Relaxed structures from a DFT study of the reaction Al(CH3)3(g) + H* → Al(CH3)2* + CH4(g) (exchange with a surface group; the molecule's C atom bonds to the surface group's H atom, and the rest of the molecule stays on the surface) at a surface N atom on H-covered AlN(000-1)

They can include metastable forms and reference structures, such as a clean host or a free molecule. Learned potentials proposed many of the starting structures, and made any amorphous part.

A slab (Al49C3H36N51), relaxed in r2SCAN+rVV10 with the first 45 atoms held:
139
Lattice="10.7519 0 0 -5.3759 9.3114 0 0 0 27.5" pbc="T T F"
H 0.842 0.057 6
H 2.317 0.795 6
H 7.594 2.252 6
H 6.218 3.161 6
H 7.692 3.899 6
H 2.218 5.356 6
H 0.842 6.265 6
H 2.317 7.003 6
H -3.158 8.459 6
N 1.792 0 6.337
N 7.168 3.104 6.337
N 1.792 6.208 6.337
H 7.168 0 6.707
H -0.896 1.552 6.707
H 4.48 1.552 6.707
H 1.792 3.104 6.707
H -0.896 4.656 6.707
H 4.48 4.656 6.707
H -3.584 6.208 6.707
H -0.896 7.76 6.707
H 4.48 7.76 6.707
Al 1.792 0 8.287
Al 7.168 0 8.287
Al -0.896 1.552 8.287
Al 4.48 1.552 8.287
Al 1.792 3.104 8.287
Al 7.168 3.104 8.287
Al -0.896 4.656 8.287
Al 4.48 4.656 8.287
Al -3.584 6.208 8.287
Al 1.792 6.208 8.287
Al -0.896 7.76 8.287
Al 4.48 7.76 8.287
N 3.584 0 8.875
N 8.96 0 8.875
N 0.896 1.552 8.875
N 6.272 1.552 8.875
N -1.792 3.104 8.875
N 3.584 3.104 8.875
N 0.896 4.656 8.875
N 6.272 4.656 8.875
N -1.792 6.208 8.875
N 3.584 6.208 8.875
N -4.48 7.76 8.875
N 0.896 7.76 8.875
Al 8.961 0 10.75
Al -1.793 6.209 10.75
Al 3.581 0 10.759
Al 0.898 1.549 10.759
Al 6.275 1.558 10.765
Al 3.584 3.103 10.75
Al 8.953 3.104 10.765
Al 0.899 4.66 10.765
Al 6.275 4.65 10.765
Al 3.579 6.208 10.765
Al -4.479 7.762 10.759
Al 0.899 7.755 10.765
N 1.792 0 11.383
N 7.169 0.001 11.366
N 4.478 1.549 11.373
N -0.892 1.552 11.373
N 1.791 3.1 11.374
N 7.168 3.104 11.397
N -0.898 4.656 11.366
N 4.48 4.654 11.366
N -3.586 6.211 11.373
N 1.792 6.207 11.391
N -0.899 7.762 11.373
N 4.484 7.761 11.373
Al 7.156 0.002 13.242
Al -0.891 4.644 13.242
Al 4.488 4.665 13.242
Al 1.792 0 13.263
Al 4.482 1.545 13.25
Al -0.891 1.557 13.25
Al 1.785 3.102 13.251
Al 7.168 3.104 13.299
Al 1.792 6.208 13.291
Al 7.161 6.209 13.25
Al -0.894 7.767 13.251
Al 4.485 7.755 13.251
N 3.578 0.002 13.892
N 8.956 0.002 13.87
N 0.897 1.545 13.893
N 6.259 1.536 13.874
N -1.771 3.1 13.874
N 3.588 3.106 13.871
N 0.886 4.638 13.863
N 6.265 4.675 13.874
N -1.792 6.203 13.871
N 3.604 6.208 13.863
N -4.475 7.764 13.892
N 0.886 7.777 13.863
Al 3.589 3.116 15.731
Al -1.784 6.197 15.731
Al 3.571 9.31 15.731
Al 0.916 1.523 15.776
Al 6.302 1.609 15.771
Al 8.895 3.101 15.77
Al 6.306 4.601 15.77
Al 0.93 4.713 15.757
Al 3.517 6.208 15.757
Al 0.929 7.702 15.757
Al -4.465 7.791 15.775
Al -1.827 9.308 15.775
N 7.159 -0.001 16.332
N 9.855 1.543 16.334
N 4.473 1.557 16.334
N 1.798 3.109 16.306
N 7.168 3.104 16.293
N -0.891 4.648 16.332
N 4.484 4.664 16.332
N -3.576 6.211 16.334
N 1.792 6.208 16.279
N -0.894 7.752 16.305
N 4.473 7.762 16.305
N 1.792 0 16.434
H 1.8 3.105 17.328
H -0.899 7.753 17.328
H 4.474 7.765 17.328
H 9.847 1.532 17.357
H 4.467 1.569 17.357
H -0.888 4.664 17.355
H 4.469 4.658 17.355
H -3.563 6.21 17.357
H 1.796 9.3 17.355
Al -3.584 9.31 18.404
H 0.507 2.371 18.844
H 5.757 7.009 18.844
H -0.889 9.244 18.852
C 1.384 1.805 19.182
H 2.233 2.501 19.179
H -1.631 7.675 19.165
C 5.807 8.053 19.18
H 4.778 8.439 19.173
C -1.816 8.758 19.181
H 1.197 1.602 20.245
H 6.074 7.995 20.243
H -1.903 9.007 20.246

A slab (Al49C2H32N51), relaxed in r2SCAN+rVV10 with the first 45 atoms held:
134
Lattice="10.7519 0 0 -5.3759 9.3114 0 0 0 27.5" pbc="T T F"
H 0.842 0.057 6
H 2.317 0.795 6
H 7.594 2.252 6
H 6.218 3.161 6
H 7.692 3.899 6
H 2.218 5.356 6
H 0.842 6.265 6
H 2.317 7.003 6
H -3.158 8.459 6
N 1.792 0 6.337
N 7.168 3.104 6.337
N 1.792 6.208 6.337
H 7.168 0 6.707
H -0.896 1.552 6.707
H 4.48 1.552 6.707
H 1.792 3.104 6.707
H -0.896 4.656 6.707
H 4.48 4.656 6.707
H -3.584 6.208 6.707
H -0.896 7.76 6.707
H 4.48 7.76 6.707
Al 1.792 0 8.287
Al 7.168 0 8.287
Al -0.896 1.552 8.287
Al 4.48 1.552 8.287
Al 1.792 3.104 8.287
Al 7.168 3.104 8.287
Al -0.896 4.656 8.287
Al 4.48 4.656 8.287
Al -3.584 6.208 8.287
Al 1.792 6.208 8.287
Al -0.896 7.76 8.287
Al 4.48 7.76 8.287
N 3.584 0 8.875
N 8.96 0 8.875
N 0.896 1.552 8.875
N 6.272 1.552 8.875
N -1.792 3.104 8.875
N 3.584 3.104 8.875
N 0.896 4.656 8.875
N 6.272 4.656 8.875
N -1.792 6.208 8.875
N 3.584 6.208 8.875
N -4.48 7.76 8.875
N 0.896 7.76 8.875
Al 3.586 3.102 10.749
Al -1.794 6.214 10.746
Al 3.577 0.001 10.772
Al 8.96 0 10.755
Al 0.9 1.543 10.764
Al 6.273 1.551 10.768
Al 8.952 3.096 10.762
Al 0.897 4.657 10.759
Al 6.274 4.65 10.765
Al 3.585 6.209 10.757
Al -4.477 7.772 10.768
Al 0.898 7.761 10.755
N -0.904 4.656 11.347
N 1.792 0.004 11.414
N -0.891 1.547 11.378
N 4.48 1.551 11.375
N 1.794 3.1 11.362
N 7.165 3.098 11.387
N 4.476 4.658 11.372
N -3.586 6.213 11.362
N 1.795 6.215 11.367
N -0.887 7.761 11.38
N 4.479 7.759 11.378
N 1.792 9.304 11.389
Al 1.794 3.091 13.236
Al -0.919 4.651 13.211
Al 1.798 6.217 13.238
Al 7.151 6.219 13.236
Al 1.789 0.016 13.329
Al 4.484 1.541 13.256
Al -0.874 1.562 13.262
Al 7.164 3.092 13.284
Al 4.483 4.657 13.251
Al -0.883 7.768 13.26
Al 4.484 7.758 13.256
Al 1.786 9.3 13.273
N 0.883 4.661 13.776
N 6.271 4.671 13.847
N 8.965 0.003 13.895
N 6.263 1.524 13.881
N 0.896 1.591 13.928
N -1.779 3.101 13.85
N 3.584 3.1 13.877
N -1.8 6.215 13.853
N 3.578 6.21 13.882
N 0.907 7.737 13.937
N 6.257 7.751 13.886
N -1.767 9.305 13.89
Al 0.87 4.64 15.601
Al 8.883 3.097 15.741
Al 6.319 4.593 15.733
Al -1.814 6.212 15.708
Al 3.522 0.001 15.786
Al 8.976 0.016 15.756
Al 6.292 1.596 15.776
Al 3.544 3.11 15.756
Al 3.549 6.188 15.76
Al 0.936 7.652 15.841
Al -4.45 7.839 15.781
Al 0.973 1.594 15.883
N -0.917 4.659 16.226
N 1.793 0.024 16.315
N 4.471 1.555 16.342
N 7.164 3.093 16.284
N 4.512 4.653 16.275
N 7.158 6.214 16.321
N 4.465 7.752 16.347
N -0.892 1.574 16.358
N 1.802 3.249 16.449
N 1.794 6.065 16.443
N -0.893 7.738 16.356
N 1.796 9.279 16.362
H -0.844 4.654 17.244
H 4.557 4.631 17.294
H -3.571 6.186 17.344
H 7.196 0.017 17.384
H 4.443 1.583 17.364
H 9.811 1.602 17.38
H -0.957 7.712 17.377
H 4.466 7.756 17.37
Al 1.894 4.642 17.909
H -0.391 3.779 18.968
H 4.121 5.598 19.007
H 4.135 3.844 19.102
C 0.29 4.628 19.102
C 3.475 4.719 19.125
H -0.325 5.536 19.053
H 0.632 4.565 20.141
H 3.094 4.772 20.15
